Crystal record: TlLiCd3O4 (Cm)

TlLiCd3O4 was built from CsLiCd3O4 (Cm; itself a constructed crystal) by replacing Cs by Tl.

Method
The geometry is from HSE06 (our DFT code, 420 eV cutoff) under symmetry constraints. Values from r2SCAN (our DFT code) and the machine-learned potential MACE-MPA-0 follow a separate relaxation.

Computing times, on virtual CPUs of a shared AMD EPYC server
Method | k-points | One run
HSE06 (our DFT code) | 5×5×5 | 2 min on 2 CPUs
r2SCAN (our DFT code) | 7×7×7 | 2.5 min on 1 CPU
mBJ (VASP) | 7×7×7 | not given
TASK (VASP) | 7×7×7 | not given
M06-HF (VASP) | 4×4×4 | not given
MACE-MPA-0 | n/a | under 1 s on 1 CPU
One run is the wall time to compute the 9-atom cell from scratch, at fixed geometry with those k-points, plus any analysis of its bands, orbitals and charges, which differs between methods. Semilocal runs correct the energies, forces and stresses of HSE06 (our DFT code) for a coarse k-mesh, and a single run's time leaves them out.

Spin-orbit coupling is left out of the properties listed below, though the crystal holds Tl. The HSE06 k-mesh is coarse, which can put its gap about 0.05 eV off.

Structure
The crystal is monoclinic (Cm). Its primitive cell in extended XYZ format, in Å:
9
Lattice="0 -3.6491 0 -6.0141 1.8246 0.0708 -0.1555 1.8246 -6.2865" pbc="T T T"
Li -4.929 1.825 -3.776
O -4.088 1.825 -5.511
O -1.011 0 -4.025
O -4.618 0 -3.073
O -2.094 -1.825 -1.059
Cd -3.338 0 -1.364
Cd -2.99 0 -4.935
Cd -0.764 -1.825 -2.723
Tl -0.191 -1.825 -6.009

Properties
Property | Method and value
Band gap (eV) | HSE06 gives 2.26, r2SCAN gives 1.57
Formation energy (eV/atom) | HSE06 gives −1.035, r2SCAN gives −1.200, MACE-MPA-0 gives −1.154
Volume per atom (Å³) | HSE06 gives 15.33, r2SCAN gives 15.19, MACE-MPA-0 gives 16.02
Harmonic-mean electron mass (m_e) | r2SCAN gives 0.566

In HSE06 the gap is direct. M06-HF typically makes a semiconductor's gap 4.5 eV too wide. The hybrid M06-HF in the program VASP disagrees on the band gap, giving 8.51 eV.

Stability
At 0 K, HSE06 finds it unstable, with imaginary vibration at the zone centre (down to 34i cm⁻¹).